Relaxed structures: P63mc GaN(0001)A on Fm-3m HfO2(111)

4 cells of GaN(0001)A on 3 of HfO2(111), with [2-1-10] along [1-21]; the film is strained by −3.1% and −3.1% in the plane and +1.6% along its normal. The learned potential PET-MAD placed the film on the substrate, for up to three pairs of terminations. DFT then relaxed up to 6 Å on each side of the interface, with the rest of the substrate held and the rest of the film rigid, and the same atoms of each slab alone.

The interface (36 Ga, 21 Hf, 36 N and 42 O atoms), relaxed in r2SCAN+rVV10:
135
Lattice="0 6.1702 0 -5.3435 -3.0851 0 0 0 57.6" pbc="T T F"
O -5.342 -1.029 7.255
O -3.56 2.056 7.255
O -1.779 5.141 7.255
Hf -3.565 -0.006 8.053
Hf -1.784 3.079 8.053
Hf -0.003 6.164 8.053
O -5.343 1.027 8.786
O -1.78 1.027 8.786
O -3.561 4.112 8.786
O -3.562 -0.002 10.187
O -1.781 3.083 10.187
O 0 6.168 10.187
Hf -3.568 -2.059 10.929
Hf -1.787 1.026 10.929
Hf -0.006 4.111 10.929
O -3.563 2.055 11.657
O 0 2.055 11.657
O -1.782 5.14 11.657
O -3.562 -2.057 13.125
O -1.781 1.028 13.125
O 0 4.114 13.125
Hf -1.781 -1.028 13.852
Hf -3.562 2.057 13.852
Hf 0 2.057 13.852
O -3.562 0 14.579
O 0 0 14.579
O -1.781 3.085 14.579
O -1.781 -1.028 16.033
O -3.562 2.057 16.033
O 0 2.057 16.033
Hf -3.562 0 16.761
Hf 0 0 16.761
Hf -1.781 3.085 16.761
O -3.562 -2.057 17.488
O -1.781 1.028 17.488
O 0 4.114 17.488
O -3.562 0 18.942
O 0 0 18.942
O -1.781 3.085 18.942
Hf -3.562 -2.057 19.669
Hf -1.781 1.028 19.669
Hf 0 4.114 19.669
O -1.781 -1.028 20.396
O -3.562 2.057 20.396
O 0 2.057 20.396
O -3.562 4.084 21.837
O -1.734 1.036 21.873
O -0.047 4.127 21.874
Hf -5.337 -1.032 22.573
Hf -1.79 -1.031 22.57
Hf -3.564 2.048 22.63
O -3.565 -0.015 23.185
O -5.276 3.104 23.419
O -1.844 3.095 23.411
O -5.325 -0.95 24.75
O -1.797 -0.955 24.735
O -3.561 1.888 24.836
Hf -3.561 -0.215 25.424
Hf -5.27 -3.034 25.604
Hf -1.862 3.136 25.592
N -3.563 3.877 26.577
O -1.112 1.635 26.802
O -0.719 4.732 26.802
O -3.625 0.599 27.089
Ga -3.543 3.518 28.535
Ga -0.922 1.849 28.67
Ga -0.842 4.922 28.67
Ga -3.549 0.384 28.85
N -5.311 -2.757 29.294
N -2.622 -1.182 29.357
N -2.682 1.988 29.373
N -0.018 3.373 29.393
Ga -5.321 -2.741 31.261
Ga -2.646 -1.194 31.294
Ga -2.662 1.929 31.301
Ga 0 3.417 31.318
N -3.544 0.36 31.968
N -0.881 1.87 31.983
N -3.557 3.456 31.989
N -0.867 4.98 31.979
Ga -3.549 0.349 33.917
Ga -0.877 1.891 33.917
Ga -3.549 3.434 33.917
Ga -0.877 4.976 33.917
N -5.33 -2.736 34.609
N -2.659 -1.194 34.609
N -5.33 0.349 34.609
N -2.659 1.891 34.609
Ga -5.33 -2.736 36.549
Ga -2.659 -1.194 36.549
Ga -5.33 0.349 36.549
Ga -2.659 1.891 36.549
N -3.549 0.349 37.241
N -0.877 1.892 37.241
N -3.549 3.434 37.241
N -0.877 4.977 37.241
Ga -3.549 0.349 39.18
Ga -0.877 1.891 39.18
Ga -3.549 3.434 39.18
Ga -0.877 4.976 39.18
N -5.33 -2.736 39.873
N -2.659 -1.194 39.873
N -5.33 0.349 39.873
N -2.659 1.891 39.873
Ga -5.33 -2.736 41.812
Ga -2.659 -1.194 41.812
Ga -5.33 0.349 41.812
Ga -2.659 1.891 41.812
N -3.549 0.349 42.505
N -0.877 1.892 42.505
N -3.549 3.434 42.505
N -0.877 4.977 42.505
Ga -3.549 0.349 44.444
Ga -0.877 1.891 44.444
Ga -3.549 3.434 44.444
Ga -0.877 4.976 44.444
N -5.33 -2.736 45.136
N -2.659 -1.194 45.136
N -5.33 0.349 45.136
N -2.659 1.891 45.136
Ga -5.33 -2.736 47.075
Ga -2.668 -1.175 47.077
Ga -5.308 0.349 47.076
Ga -2.668 1.874 47.076
N -3.548 0.349 47.739
N -0.871 1.883 47.756
N -3.56 3.434 47.757
N -0.871 4.985 47.756
Ga -3.544 0.347 49.749
Ga -0.975 2.064 49.691
Ga -3.341 3.431 49.689
Ga -0.979 4.793 49.688
N -2.672 -1.171 50.358
N -5.295 0.346 50.355
N -2.672 1.864 50.356

The strained slab of P63mc GaN(0001)A alone (36 Ga and 36 N atoms), relaxed in r2SCAN+rVV10:
72
Lattice="0 6.1702 0 -5.3435 -3.0851 0 0 0 38.4" pbc="T T F"
N -4.443 1.874 7.678
Ga -3.642 0.488 8.826
Ga -3.642 3.261 8.826
Ga -0.7 4.96 8.826
N -2.661 -1.211 9.274
Ga -0.88 1.875 9.453
N -5.332 -2.755 9.786
N -5.332 0.334 9.786
N -2.663 1.875 9.786
Ga -2.661 -1.209 11.449
Ga -5.325 -2.765 11.697
Ga -5.325 0.347 11.697
Ga -2.676 1.876 11.697
N -3.531 0.298 12.308
N -3.531 3.454 12.308
N -0.92 4.961 12.308
N -0.879 1.876 12.355
Ga -3.551 0.336 14.261
Ga -0.879 1.878 14.261
Ga -3.551 3.421 14.261
Ga -0.879 4.963 14.261
N -5.333 -2.75 14.953
N -2.661 -1.207 14.953
N -5.333 0.335 14.953
N -2.661 1.878 14.953
Ga -5.333 -2.749 16.893
Ga -2.661 -1.207 16.893
Ga -5.333 0.336 16.893
Ga -2.661 1.878 16.893
N -3.551 0.336 17.585
N -0.879 1.879 17.585
N -3.551 3.421 17.585
N -0.879 4.963 17.585
Ga -3.551 0.336 19.524
Ga -0.879 1.878 19.524
Ga -3.551 3.421 19.524
Ga -0.879 4.963 19.524
N -5.333 -2.75 20.217
N -2.661 -1.207 20.217
N -5.333 0.335 20.217
N -2.661 1.878 20.217
Ga -5.333 -2.749 22.156
Ga -2.661 -1.207 22.156
Ga -5.333 0.336 22.156
Ga -2.661 1.878 22.156
N -3.551 0.336 22.849
N -0.879 1.879 22.849
N -3.551 3.421 22.849
N -0.879 4.963 22.849
Ga -3.551 0.336 24.788
Ga -0.879 1.878 24.788
Ga -3.551 3.421 24.788
Ga -0.879 4.963 24.788
N -5.333 -2.75 25.48
N -2.661 -1.207 25.48
N -5.333 0.335 25.48
N -2.661 1.878 25.48
Ga -5.332 -2.749 27.419
Ga -2.67 -1.189 27.421
Ga -5.31 0.336 27.421
Ga -2.67 1.861 27.42
N -3.55 0.336 28.083
N -0.873 1.869 28.1
N -3.562 3.421 28.101
N -0.874 4.972 28.1
Ga -0.978 2.05 30.035
Ga -3.344 3.418 30.033
Ga -0.981 4.779 30.032
Ga -3.546 0.334 30.093
N -2.674 -1.184 30.702
N -5.298 0.332 30.7
N -2.674 1.851 30.7
